Relaxed point defects in Cd2Nb2O7 (Fd-3m)

Each is one defect in a periodic cell, named by the atoms that it adds and removes. Nearby atoms may have rearranged, and its site needn't be the most stable one. Unless it was free, the lattice is the bulk crystal's, which may come from another functional.

Cd in place of one Nb atom (Cd17Nb15O56, charge -3), loosely relaxed in r2SCAN:
88
Lattice="0 10.3888 0 -10.3888 0 0 0 0 10.3888" pbc="T T T"
Nb -5.2 0.003 0.005
Cd 0.001 -0.001 0
Cd -7.77 2.618 0.04
Nb -0.002 5.194 -0.001
O -1.287 3.882 0.758
O -6.504 9.096 0.756
O -3.928 3.293 1.228
O -7.097 6.451 1.217
O -3.908 6.481 1.228
O -9.083 1.308 1.312
O -5.9 1.296 1.314
O -1.834 1.3 1.303
O -9.085 4.491 1.301
O -0.759 6.506 1.285
O -9.088 8.554 1.299
O -3.88 9.626 1.282
O -1.303 9.084 1.828
O -6.482 3.902 1.903
Cd -7.768 0.04 2.616
Cd -10.349 2.619 2.62
Nb -5.14 2.662 2.649
Nb -7.731 5.241 2.645
Cd -2.629 5.196 2.625
Cd -5.19 7.757 2.628
Nb -0.004 7.795 2.597
Nb -2.595 10.382 2.598
O -3.935 1.223 3.288
O -9.158 6.457 3.285
O -4.194 3.81 3.816
O -6.571 6.192 3.798
O -1.28 0.759 3.879
O -6.465 1.919 3.922
O -8.474 3.921 3.914
O -1.236 3.904 3.904
O -1.214 7.093 3.941
O -9.624 9.109 3.878
O -6.483 9.156 3.902
O -3.294 9.166 3.938
O -3.796 6.582 4.176
O -9.081 1.31 4.5
Nb -10.386 0.003 5.191
Cd -2.631 2.628 5.197
Nb -7.728 2.661 5.232
Cd -5.189 5.207 5.203
Cd -0.002 5.192 5.193
Nb -2.652 7.732 5.157
Cd -7.76 7.755 5.186
Cd -5.193 10.387 5.194
O -1.299 9.076 5.887
O -6.592 3.823 6.204
O -9.172 3.292 6.447
O -7.095 1.239 6.462
O -3.908 1.231 6.485
O -0.764 1.277 6.509
O -9.163 6.485 6.481
O -1.923 6.463 6.471
O -3.916 8.467 6.471
O -9.1 9.631 6.504
O -3.813 4.181 6.584
O -6.209 6.602 6.571
O -1.225 3.933 7.1
O -6.439 9.185 7.1
Nb -2.656 5.139 7.745
Nb -5.243 7.738 7.745
Nb -7.793 0.004 7.792
Nb -10.381 2.591 7.788
Cd -5.203 2.627 7.759
Cd -7.761 5.201 7.757
Cd -0.043 7.769 7.769
Cd -2.621 10.351 7.771
O -3.918 6.473 8.469
O -9.083 1.307 8.563
O -6.51 0.761 9.112
O -1.302 1.833 9.086
O -9.635 3.886 9.101
O -1.313 5.898 9.087
O -8.553 9.088 9.083
O -4.491 9.083 9.085
O -1.308 9.083 9.076
O -6.486 3.908 9.153
O -3.299 3.931 9.169
O -6.462 7.091 9.159
O -3.885 1.284 9.634
O -9.109 6.508 9.625
Cd -2.619 7.771 10.348
Nb -2.585 2.584 10.386
Cd -5.194 5.192 10.384
Nb -7.803 7.798 10.387

Cd in place of one Nb atom (Cd17Nb15O56, charge -2, atomic moments summing to 0.9 μB), loosely relaxed in r2SCAN:
88
Lattice="0 10.3888 0 -10.3888 0 0 0 0 10.3888" pbc="T T T"
Nb -5.201 0 0.004
Cd -7.772 2.609 0.023
Nb -0.007 5.196 0
Nb -7.797 7.791 0.003
Cd -10.387 10.386 0.001
O -1.292 3.882 0.752
O -6.504 9.09 0.756
O -3.937 3.292 1.222
O -7.095 6.447 1.227
O -3.905 6.478 1.244
O -9.082 1.307 1.307
O -5.896 1.287 1.327
O -1.837 1.304 1.307
O -9.088 4.491 1.304
O -0.761 6.504 1.284
O -9.083 8.552 1.306
O -3.877 9.618 1.277
O -1.294 9.089 1.823
O -6.483 3.898 1.93
Cd -7.756 0.026 2.583
Cd -10.367 2.621 2.588
Nb -5.134 2.65 2.646
Nb -7.75 5.229 2.64
Cd -2.625 5.192 2.639
Cd -5.189 7.756 2.641
Nb -0.007 7.792 2.589
Nb -2.602 10.38 2.585
O -3.935 1.209 3.305
O -9.156 6.462 3.302
O -4.189 3.804 3.816
O -6.562 6.178 3.81
O -1.291 0.731 3.889
O -6.45 1.919 3.943
O -8.484 3.923 3.923
O -1.226 3.893 3.9
O -1.271 7.08 3.904
O -9.644 9.09 3.894
O -3.298 9.104 3.901
O -6.49 9.159 3.898
O -3.833 6.536 4.243
O -9.073 1.31 4.481
Nb -10.384 0.005 5.188
Nb -7.757 2.628 5.207
Cd -2.625 2.63 5.197
Cd -5.192 5.206 5.195
Cd 0 5.192 5.195
Cd -7.77 7.76 5.179
Nb -2.615 7.768 5.19
Cd -5.189 10.386 5.194
O -1.293 9.074 5.91
O -6.558 3.88 6.139
O -3.896 1.233 6.489
O -7.086 1.31 6.514
O -0.736 1.291 6.495
O -9.117 3.311 6.483
O -9.168 6.497 6.487
O -1.911 6.456 6.462
O -3.917 8.474 6.465
O -9.08 9.659 6.492
O -3.827 4.202 6.56
O -6.209 6.617 6.554
O -1.235 3.921 7.08
O -6.429 9.21 7.087
Cd -5.203 2.634 7.741
Nb -2.644 5.144 7.747
Cd -7.762 5.21 7.744
Nb -5.249 7.748 7.743
Nb -7.791 0.004 7.803
Nb -10.377 2.596 7.795
Cd -0.024 7.768 7.801
Cd -2.628 10.369 7.807
O -3.928 6.466 8.44
O -9.089 1.306 8.569
O -6.516 0.765 9.129
O -1.306 1.835 9.078
O -9.642 3.889 9.104
O -6.49 3.909 9.136
O -3.304 3.921 9.146
O -1.322 5.899 9.085
O -6.467 7.088 9.149
O -8.55 9.086 9.082
O -4.493 9.078 9.086
O -1.308 9.082 9.082
O -3.881 1.276 9.637
O -9.116 6.512 9.633
Nb -2.592 2.586 10.382
Cd -5.193 5.19 10.383
Cd -2.621 7.782 10.364

Nb in place of one O atom (Cd16Nb17O55, charge +1), loosely relaxed in r2SCAN:
88
Lattice="0 10.3888 0 -10.3888 0 0 0 0 10.3888" pbc="T T T"
Nb -2.523 2.489 0.108
Nb -7.9 7.866 0.108
Cd -8.443 1.946 0.665
O -1.211 3.9 0.704
O -6.488 9.178 0.704
O -3.918 6.47 1.247
O -0.801 6.556 1.241
O -3.832 9.588 1.241
O -1.697 1.25 1.346
O -5.701 1.323 1.275
O -3.775 3.329 1.336
O -9.065 4.687 1.275
O -7.06 6.613 1.335
O -9.139 8.692 1.346
O -6.401 3.987 1.837
O -1.226 9.163 1.923
Nb -10.153 0.236 2.359
Nb -5.177 2.665 2.602
Nb -7.724 5.211 2.601
Cd -2.712 5.222 2.621
Cd -5.168 7.676 2.621
Cd -0.059 3.024 2.657
Nb -0.058 7.621 2.653
Cd -7.362 10.329 2.658
Nb -2.768 10.331 2.654
O -3.832 1.353 3.398
O -9.036 6.557 3.397
O -1.226 0.669 3.82
O -6.488 1.895 3.809
O -8.494 3.901 3.808
O -9.719 9.164 3.819
O -4.409 3.92 3.906
O -6.469 5.979 3.905
O -1.327 7.094 3.921
O -3.294 9.062 3.921
O -1.395 4.086 3.992
O -6.302 8.993 3.992
O -9.139 1.25 4.294
O -3.91 6.479 4.417
Nb -7.9 2.489 5.121
Cd -2.617 2.651 5.215
Nb -5.268 5.121 5.238
Cd -7.738 7.771 5.214
Cd -0.024 5.221 5.309
Nb -2.718 7.671 5.315
Cd -5.168 10.365 5.309
Nb -0.057 10.333 5.365
O -6.537 3.852 5.812
O -1.325 9.063 5.891
O -7.061 1.262 6.373
O -0.809 1.357 6.421
O -9.127 3.328 6.373
O -9.033 9.58 6.421
O -3.923 1.351 6.518
O -3.91 4.487 6.509
O -9.038 6.466 6.518
O -5.902 6.479 6.508
O -1.821 6.479 6.506
O -3.91 8.568 6.505
O -1.309 3.921 7.005
O -6.468 9.081 7.005
Cd -5.207 2.623 7.806
Nb -0.007 2.665 7.773
Cd -7.766 5.182 7.806
Cd -0.023 7.677 7.766
Nb -7.724 10.382 7.773
Cd -2.711 10.367 7.765
Nb -2.64 5.122 7.866
Nb -5.267 7.748 7.865
O -9.08 1.309 8.281
O -3.905 6.484 8.504
O -6.325 4.065 8.926
O -1.393 8.997 8.902
O -6.41 0.759 9.002
O -9.631 3.979 9.002
O -1.217 1.893 9.081
O -3.211 3.855 9.136
O -1.301 5.979 9.062
O -6.534 7.178 9.136
O -4.41 9.088 9.062
O -8.496 9.172 9.081
O -3.781 1.268 9.659
O -9.121 6.607 9.659
Cd -0.053 10.336 9.957
Nb -0.003 5.209 10.322
Cd -2.613 7.775 10.336
Nb -5.18 10.386 10.322
Cd -5.205 5.184 10.366

Nb in place of one O atom (Cd16Nb17O55, charge +3), loosely relaxed in r2SCAN:
88
Lattice="0 10.3888 0 -10.3888 0 0 0 0 10.3888" pbc="T T T"
Nb -2.679 2.701 0.006
Cd -2.488 7.778 0.057
Nb -7.611 7.997 0.076
O -1.444 3.994 0.648
O -9.297 1.474 1.15
O -4.197 3.148 1.114
O -6.493 9.324 1.136
O -3.847 6.337 1.161
O -1.98 1.396 1.316
O -9.234 4.49 1.285
O -0.799 6.548 1.321
O -3.864 9.675 1.327
O -7.124 6.474 1.361
O -8.999 8.509 1.473
O -6.662 3.713 1.827
O -1.14 9.213 1.769
Cd -8.385 0.075 2.541
Cd -0.053 2.743 2.538
Cd -2.41 5.269 2.539
Nb -2.322 0.04 2.61
Nb -7.894 5.103 2.59
Cd -5.235 7.146 2.58
Nb -10.349 7.755 2.654
Nb -5.312 10.129 2.693
Nb -5.184 2.894 2.799
O -6.482 1.258 3.179
O -3.995 1.36 3.183
O -9.294 6.313 3.388
O -4.193 4.303 3.552
O -8.54 3.699 3.843
O -1.559 7.411 3.781
O -6.295 8.821 3.784
O -1.168 0.77 3.902
O -1.224 3.968 3.922
O -3.59 9.376 3.866
O -6.673 5.817 3.963
O -9.636 8.989 4.066
O -8.874 1.096 4.526
O -4.13 6.657 4.556
O -6.038 3.313 4.854
Nb -7.812 2.493 5.235
Cd -7.763 7.686 5.205
Nb -2.761 7.905 5.221
Cd -2.397 2.666 5.288
Cd -10.367 5.173 5.305
Nb -5.206 5.188 5.252
Nb -10.325 10.296 5.417
Cd -5.105 0.035 5.625
O -1.468 9.249 5.949
O -0.534 1.518 6.36
O -3.887 4.353 6.356
O -2.011 6.56 6.353
O -8.759 3.407 6.542
O -9.148 6.536 6.547
O -6.846 1.248 6.557
O -3.694 1.397 6.57
O -6.028 6.27 6.572
O -4.056 8.625 6.582
O -9.158 9.731 6.759
O -6.7 8.913 6.888
O -1.181 4.011 7.027
Nb -2.606 5.245 7.746
Cd -5.092 2.621 7.827
Cd -2.518 0.038 7.863
Nb -10.353 2.611 7.891
Cd -7.831 5.284 7.861
Cd -10.312 7.854 7.869
Nb -5.338 7.898 7.963
Nb -7.561 10.345 8.01
O -4.031 6.391 8.301
O -8.998 1.383 8.439
O -6.477 3.916 8.977
O -3.345 3.862 8.958
O -9.623 4.057 9.033
O -1.357 6.001 9.042
O -1.283 1.907 9.08
O -1.254 9.106 9.068
O -6.579 6.916 9.162
O -8.597 9.223 9.286
O -6.613 1.002 9.406
O -4.217 8.712 9.351
O -3.887 1.19 9.524
O -9.127 6.701 9.808
Nb -5.154 10.27 10.137
Cd -5.176 5.163 10.225
Cd -0.036 0.063 10.284
Cd -7.862 2.728 10.319
Nb -10.355 5.369 10.314

Nb in place of one O atom (Cd16Nb17O55, charge +5), loosely relaxed in r2SCAN:
88
Lattice="0 10.3888 0 -10.3888 0 0 0 0 10.3888" pbc="T T T"
Nb -7.846 7.752 0.161
O -1.363 3.968 0.678
O -9.205 1.461 1.133
O -9.035 4.547 1.128
O -0.593 6.636 1.135
O -1.816 1.376 1.213
O -6.948 6.399 1.248
O -3.763 6.415 1.199
O -3.863 9.759 1.244
O -4.049 3.25 1.311
O -6.416 9.496 1.34
O -8.931 8.505 1.523
O -6.525 3.708 1.849
O -1.169 9.121 1.837
Cd -8.275 0.063 2.532
Nb -2.314 0.084 2.51
Cd -0.035 2.673 2.514
Cd -2.488 5.163 2.544
Nb -7.839 5.009 2.629
Cd -5.259 7.231 2.566
Nb -0.012 7.681 2.693
Nb -5.22 10.165 2.821
Nb -5.189 2.818 2.942
O -3.86 1.354 3.22
O -9.263 6.255 3.282
O -6.412 1.259 3.488
O -8.554 3.631 3.716
O -4.068 4.131 3.826
O -1.52 7.11 3.787
O -3.521 9.235 3.756
O -1.165 0.759 3.858
O -1.202 3.907 3.883
O -6.689 5.903 3.96
O -6.245 8.967 4.021
O -9.647 8.927 4.057
O -8.927 1.071 4.479
O -4.152 6.589 4.475
O -6.142 3.409 4.852
Nb -2.761 7.907 5.078
Nb -7.845 2.434 5.234
Cd -2.486 2.642 5.207
Cd -10.363 5.141 5.213
Nb -5.207 5.18 5.23
Cd -7.771 7.74 5.246
Nb -0.012 10.292 5.303
Cd -5.257 0.03 5.754
O -1.522 9.202 5.874
O -0.59 1.466 6.341
O -8.899 3.412 6.412
O -2.19 6.583 6.408
O -4.153 8.509 6.397
O -9.183 6.517 6.467
O -6.948 1.345 6.586
O -3.762 1.4 6.571
O -4.09 4.434 6.571
O -6.074 6.332 6.653
O -9.264 9.705 6.728
O -1.313 3.999 6.958
O -6.692 9.023 7.081
Nb -2.576 5.246 7.74
Cd -2.49 0.049 7.821
Nb -0.086 2.619 7.834
Cd -7.929 5.191 7.794
Cd -10.363 7.771 7.845
Nb -5.208 7.756 7.806
Cd -5.152 2.622 7.856
Nb -7.839 10.354 7.976
O -9.038 1.466 8.435
O -4.092 6.414 8.552
O -9.7 4.077 8.906
O -4.072 9.163 8.852
O -1.367 1.915 9.011
O -6.503 3.961 9.024
O -1.314 6.025 8.989
O -3.313 3.923 9.061
O -1.204 9.1 9.078
O -6.531 0.746 9.282
O -8.557 9.265 9.351
O -8.901 6.572 9.573
O -6.142 8.134 9.577
O -4.054 1.287 9.741
Nb -5.193 10.042 10.17
Cd -0.036 0.082 10.309
Cd -7.795 2.679 10.304
Cd -2.487 7.777 10.346
Nb -2.851 2.606 10.379
Cd -5.152 5.13 10.364
Nb -0.084 5.149 10.366

Nb in place of one O atom (Cd16Nb17O55, charge +7), loosely relaxed in r2SCAN:
88
Lattice="0 10.3888 0 -10.3888 0 0 0 0 10.3888" pbc="T T T"
Nb -2.791 2.603 -0.001
Nb -7.863 7.774 0.161
O -1.323 3.947 0.677
O -9.275 1.543 1.053
O -8.99 4.593 1.111
O -0.579 6.624 1.143
O -1.831 1.349 1.24
O -3.707 6.359 1.162
O -6.942 6.478 1.289
O -6.467 9.68 1.299
O -4 9.789 1.329
O -3.977 3.241 1.357
O -8.967 8.542 1.511
O -1.262 9.077 1.831
O -6.448 3.766 1.876
Cd -8.404 0.152 2.443
Nb -2.322 0.06 2.531
Cd -0.054 2.712 2.503
Cd -5.17 7.111 2.548
Nb -7.84 5.028 2.632
Cd -2.435 5.168 2.551
Nb -0.001 7.671 2.7
Nb -5.377 10.087 2.901
Nb -5.12 2.89 2.959
O -3.997 1.266 3.174
O -6.465 1.298 3.326
O -9.271 6.26 3.306
O -8.531 3.623 3.676
O -1.532 7.123 3.788
O -3.573 9.229 3.76
O -1.265 0.764 3.903
O -1.196 3.913 3.896
O -4.037 4.138 3.865
O -6.698 5.913 3.993
O -9.67 8.95 4.034
O -6.256 8.929 4.052
O -8.972 1.086 4.437
O -4.169 6.581 4.504
O -6.127 3.401 4.829
Nb -2.759 7.886 5.101
Nb -7.862 2.431 5.208
Cd -2.446 2.64 5.232
Cd -10.369 5.14 5.227
Nb -5.224 5.185 5.271
Cd -7.795 7.689 5.294
Nb -0.002 10.287 5.31
Cd -5.172 0.047 5.874
O -1.533 9.199 5.861
O -0.581 1.456 6.356
O -8.894 3.402 6.39
O -2.184 6.577 6.412
O -4.174 8.479 6.402
O -6.945 1.303 6.505
O -9.201 6.496 6.488
O -3.712 1.436 6.624
O -4.093 4.437 6.591
O -6.107 6.299 6.686
O -9.274 9.681 6.723
O -1.307 3.996 6.972
O -6.702 8.989 7.072
Nb -2.582 5.239 7.747
Cd -2.432 0.05 7.812
Nb -0.071 2.63 7.824
Cd -7.937 5.179 7.803
Nb -5.226 7.715 7.801
Cd -10.371 7.758 7.843
Cd -5.14 2.638 7.869
Nb -7.841 10.353 7.958
O -8.996 1.481 8.392
O -4.092 6.399 8.552
O -4.042 9.132 8.835
O -9.672 4.07 8.912
O -1.331 1.918 9.033
O -6.493 3.955 9.031
O -1.306 6.012 8.991
O -3.306 3.905 9.081
O -1.2 9.089 9.071
O -6.453 0.722 9.216
O -8.535 9.306 9.361
O -8.894 6.593 9.579
O -6.125 8.158 9.588
O -3.987 1.246 9.757
Nb -5.119 10.032 10.093
Cd -0.058 0.095 10.271
Cd -7.825 2.716 10.265
Cd -5.14 5.118 10.348
Cd -2.446 7.753 10.346
Nb -0.065 5.161 10.353

Nb in place of one O atom (Cd16Nb17O55, charge -1), loosely relaxed in r2SCAN:
88
Lattice="0 10.3888 0 -10.3888 0 0 0 0 10.3888" pbc="T T T"
Nb -7.639 7.787 0.107
O -1.383 4.02 0.732
O -6.393 9.022 0.993
O -9.561 1.541 1.05
O -0.742 6.631 1.09
O -3.831 6.467 1.233
O -9.076 8.525 1.188
O -2.08 1.436 1.326
O -4.025 3.528 1.381
O -9.178 4.54 1.423
O -6.969 6.33 1.372
O -4.021 9.802 1.396
O -6.803 3.516 1.646
O -1.295 9.174 1.691
Cd -8.292 0.281 2.277
Cd -2.537 5.231 2.546
Nb -2.442 0.016 2.572
Nb -5.593 0.063 2.644
Cd -0.101 2.793 2.558
Cd -5.166 7.479 2.617
Nb -10.31 7.693 2.551
Nb -5.266 2.882 2.712
Nb -7.597 4.977 2.715
O -4.025 1.241 3.278
O -9.066 6.494 3.276
O -1.365 7.089 3.706
O -9.768 9.205 3.697
O -3.276 9.114 3.847
O -1.307 0.836 3.913
O -1.308 3.982 3.898
O -6.393 1.55 4.006
O -8.69 3.951 4.017
O -6.241 9.018 3.967
O -6.639 6.117 4.064
O -4.209 3.607 4.257
O -3.942 6.43 4.382
O -9.044 1.331 4.49
Nb -5.248 5.061 5.037
Nb -7.618 2.621 5.078
Nb -2.615 7.793 5.128
Cd -2.495 2.524 5.224
Cd -10.356 5.215 5.154
Cd -7.727 7.779 5.207
Nb -10.303 10.385 5.174
Cd -5.123 10.364 5.562
O -1.186 8.975 5.79
O -6.535 3.943 6.084
O -1.808 6.393 6.293
O -8.948 9.575 6.366
O -0.785 1.18 6.49
O -9.059 3.205 6.528
O -9.06 6.472 6.482
O -5.881 6.53 6.52
O -3.805 8.552 6.482
O -7.043 1.346 6.619
O -4.003 4.625 6.576
O -3.839 1.35 6.655
O -1.368 3.763 6.994
O -6.304 9.211 7.203
Nb -10.363 2.574 7.718
Nb -2.542 5.205 7.701
Cd -5.158 2.761 7.781
Cd -7.729 5.226 7.753
Cd -10.351 7.721 7.753
Nb -5.134 7.715 7.808
Nb -7.797 10.384 7.801
Cd -2.529 10.356 7.767
O -9.336 1.036 8.455
O -3.628 6.676 8.469
O -1.085 5.858 8.894
O -8.304 8.882 9.01
O -1.252 9.027 8.972
O -1.503 1.878 9.074
O -6.519 3.941 9.065
O -3.38 4.063 9.115
O -9.722 3.727 9.157
O -6.259 7.041 9.224
O -4.329 9.116 9.208
O -6.831 0.804 9.376
O -8.856 6.346 9.687
O -4.204 1.589 9.779
Nb -5.247 0.095 10.235
Cd -0.16 0.013 10.26
Cd -7.949 2.643 10.29
Cd -2.581 7.803 10.341
Nb -2.612 2.745 10.371
Nb -10.261 5.233 10.378
Cd -5.179 5.174 10.359

Nb in place of one O atom (Cd16Nb17O55, charge +2, atomic moments summing to 0.8 μB), loosely relaxed in r2SCAN:
88
Lattice="0 10.3888 0 -10.3888 0 0 0 0 10.3888" pbc="T T T"
Nb -2.484 2.49 0.129
Nb -7.903 7.912 0.123
Cd -8.365 1.951 0.54
O -1.162 3.883 0.728
O -6.501 9.22 0.726
O -5.755 1.366 1.242
O -9.023 4.605 1.241
O -0.787 6.532 1.244
O -3.841 9.603 1.241
O -3.922 6.473 1.253
O -7.086 6.643 1.349
O -1.622 1.245 1.362
O -3.737 3.309 1.361
O -9.152 8.742 1.361
O -6.346 4.033 1.843
O -1.223 9.155 1.927
Nb -10.161 0.229 2.364
Nb -5.166 2.669 2.599
Nb -7.71 5.217 2.583
Cd -2.729 5.223 2.633
Cd -5.173 7.669 2.63
Cd -0.048 3.111 2.669
Nb -0.072 7.593 2.657
Cd -7.321 10.348 2.673
Nb -2.78 10.314 2.656
O -3.839 1.341 3.387
O -9.044 6.537 3.384
O -1.218 0.68 3.797
O -6.495 1.89 3.785
O -8.505 3.891 3.774
O -9.717 9.161 3.796
O -4.414 3.91 3.925
O -6.478 5.968 3.916
O -1.335 7.091 3.929
O -3.295 9.057 3.927
O -1.41 4.088 4.009
O -6.307 8.985 4.001
O -9.147 1.254 4.189
O -3.922 6.472 4.431
Nb -7.915 2.484 5.094
Cd -2.635 2.653 5.229
Cd -7.736 7.757 5.221
Nb -5.281 5.11 5.255
Cd -0.034 5.226 5.329
Nb -2.733 7.656 5.332
Cd -5.168 10.357 5.321
Nb -0.065 10.319 5.352
O -6.563 3.836 5.795
O -1.329 9.063 5.884
O -7.087 1.246 6.335
O -9.153 3.31 6.333
O -0.796 1.347 6.409
O -9.037 9.595 6.407
O -3.927 1.345 6.529
O -3.931 4.476 6.535
O -9.042 6.469 6.529
O -5.915 6.465 6.529
O -1.827 6.476 6.52
O -3.916 8.565 6.516
O -1.324 3.912 7.009
O -6.475 9.075 7.011
Cd -5.208 2.626 7.808
Nb -0.011 2.658 7.757
Cd -7.762 5.182 7.807
Cd -0.027 7.674 7.773
Nb -7.729 10.386 7.757
Cd -2.717 10.361 7.771
Nb -2.648 5.114 7.882
Nb -5.276 7.745 7.88
O -9.052 1.34 8.307
O -3.914 6.477 8.518
O -6.337 4.051 8.94
O -1.404 8.985 8.905
O -6.402 0.764 8.98
O -9.627 3.998 8.961
O -1.202 1.882 9.08
O -1.294 5.96 9.069
O -4.426 9.095 9.067
O -8.514 9.191 9.079
O -3.187 3.849 9.168
O -6.543 7.203 9.16
O -3.756 1.268 9.694
O -9.119 6.627 9.695
Cd -0.069 10.333 9.947
Nb -5.175 0.023 10.313
Nb -10.358 5.207 10.306
Cd -2.621 7.763 10.334
Cd -5.204 5.185 10.363

Nb in place of one O atom (Cd16Nb17O55, charge +4, atomic moments summing to 0.8 μB), loosely relaxed in r2SCAN:
88
Lattice="0 10.3888 0 -10.3888 0 0 0 0 10.3888" pbc="T T T"
Cd -2.463 7.746 0.007
Nb -7.658 7.969 0.163
O -1.463 4.002 0.661
O -6.453 9.364 1.011
O -9.327 1.508 1.111
O -4.213 2.965 1.111
O -3.814 6.324 1.119
O -1.947 1.404 1.317
O -9.251 4.501 1.301
O -0.789 6.561 1.303
O -7.177 6.506 1.402
O -9.078 8.56 1.436
O -4.061 9.968 1.395
O -6.647 3.738 1.848
O -1.325 9.151 1.83
Cd -8.443 0.116 2.504
Cd -0.079 2.755 2.527
Cd -2.391 5.278 2.544
Cd -5.224 7.026 2.545
Nb -2.357 0.112 2.642
Nb -7.923 5.044 2.626
Nb -0.007 7.736 2.674
Nb -5.131 2.884 2.785
O -6.485 1.223 2.904
Nb -5.364 10.025 2.936
O -4.011 1.359 3.374
O -9.29 6.347 3.397
O -4.208 4.335 3.524
O -6.371 8.628 3.692
O -1.527 7.305 3.837
O -3.564 9.279 3.846
O -1.161 0.824 3.893
O -8.574 3.696 3.872
O -1.224 3.983 3.923
O -6.683 5.778 3.973
O -9.671 9.049 4.001
O -8.812 1.091 4.532
O -4.141 6.65 4.574
O -6.047 3.284 4.838
Cd -7.798 7.618 5.195
Nb -2.766 7.898 5.226
Nb -7.814 2.501 5.289
Cd -2.365 2.696 5.306
Nb -5.208 5.176 5.254
Cd -0.003 5.18 5.314
Nb -10.319 10.31 5.398
Cd -4.98 0.219 5.672
O -1.469 9.265 5.906
O -0.493 1.54 6.345
O -3.898 4.35 6.366
O -2.027 6.58 6.401
O -4.07 8.669 6.549
O -6.826 1.275 6.581
O -8.749 3.439 6.574
O -6.037 6.26 6.581
O -9.166 6.512 6.558
O -3.586 1.485 6.684
O -9.174 9.722 6.745
O -6.77 8.852 6.831
O -1.185 4.012 7.049
Nb -2.613 5.247 7.745
Cd -2.433 0.041 7.86
Nb -10.315 2.616 7.888
Cd -5.082 2.652 7.869
Cd -7.831 5.315 7.895
Cd -10.286 7.845 7.871
Nb -5.351 7.9 7.878
Nb -7.551 10.308 7.957
O -4.042 6.399 8.301
O -8.97 1.384 8.425
O -6.488 3.931 9
O -3.37 3.874 8.998
O -9.615 4.056 9.046
O -1.256 1.906 9.083
O -1.37 5.985 9.058
O -1.21 9.094 9.075
O -6.555 7.02 9.209
O -4.167 8.75 9.275
O -8.52 9.222 9.278
O -6.563 0.956 9.386
O -3.835 1.149 9.501
O -9.132 6.697 9.793
Nb -5.099 10.229 10.042
Cd -5.166 5.197 10.18
Cd -0.002 0.038 10.283
Cd -7.837 2.699 10.311
Nb -10.355 5.365 10.309
Nb -2.629 2.685 10.361

Nb in place of one O atom (Cd16Nb17O55, charge +6, atomic moments summing to 0.8 μB), loosely relaxed in r2SCAN:
88
Lattice="0 10.3888 0 -10.3888 0 0 0 0 10.3888" pbc="T T T"
Nb -7.848 7.757 0.161
O -1.353 3.96 0.679
O -9.242 1.498 1.096
O -9.022 4.563 1.126
O -0.587 6.633 1.138
O -1.834 1.365 1.226
O -3.739 6.391 1.177
O -4.031 3.238 1.328
O -6.945 6.419 1.257
O -6.439 9.566 1.321
O -3.925 9.775 1.291
O -8.941 8.516 1.519
O -1.201 9.108 1.824
O -6.507 3.714 1.864
Cd -8.331 0.108 2.487
Nb -2.299 0.07 2.526
Cd -0.045 2.692 2.51
Cd -2.463 5.172 2.543
Nb -7.836 5.006 2.632
Cd -5.219 7.174 2.554
Nb -10.387 7.671 2.697
Nb -5.293 10.126 2.859
Nb -5.156 2.851 2.952
O -3.924 1.306 3.206
O -9.266 6.254 3.298
O -6.437 1.277 3.415
O -8.554 3.632 3.711
O -4.06 4.147 3.832
O -1.524 7.121 3.781
O -3.526 9.236 3.753
O -1.197 0.773 3.872
O -1.204 3.913 3.888
O -6.689 5.909 3.962
O -9.655 8.943 4.042
O -6.233 8.945 4.042
O -8.938 1.075 4.468
O -4.157 6.588 4.49
O -6.137 3.408 4.848
Nb -2.756 7.895 5.09
Nb -7.847 2.434 5.228
Cd -2.466 2.643 5.219
Cd -10.366 5.139 5.221
Nb -5.219 5.184 5.245
Cd -7.78 7.722 5.263
Nb -10.386 10.29 5.312
Cd -5.219 0.042 5.81
O -1.525 9.208 5.862
O -0.585 1.462 6.346
O -8.899 3.409 6.407
O -2.171 6.582 6.408
O -4.159 8.495 6.397
O -9.188 6.51 6.474
O -6.945 1.336 6.565
O -3.74 1.421 6.593
O -4.089 4.441 6.573
O -6.092 6.324 6.66
O -9.268 9.689 6.73
O -1.313 3.995 6.966
O -6.692 9.021 7.075
Nb -2.575 5.241 7.745
Cd -2.463 0.051 7.811
Nb -0.079 2.62 7.833
Cd -7.934 5.187 7.798
Nb -5.219 7.741 7.802
Cd -10.366 7.763 7.846
Cd -5.147 2.633 7.859
Nb -7.835 10.352 7.978
O -9.023 1.469 8.421
O -4.091 6.412 8.545
O -4.062 9.155 8.836
O -9.693 4.075 8.909
O -1.355 1.913 9.021
O -6.501 3.961 9.024
O -1.314 6.018 8.993
O -3.314 3.918 9.066
O -1.206 9.095 9.071
O -6.51 0.731 9.274
O -8.556 9.273 9.351
O -8.901 6.578 9.576
O -6.137 8.137 9.577
O -4.034 1.268 9.748
Nb -5.157 10.032 10.136
Cd -0.048 0.086 10.291
Cd -7.808 2.695 10.288
Cd -2.467 7.766 10.345
Nb -2.832 2.604 10.379
Cd -5.148 5.126 10.353
Nb -0.078 5.15 10.364
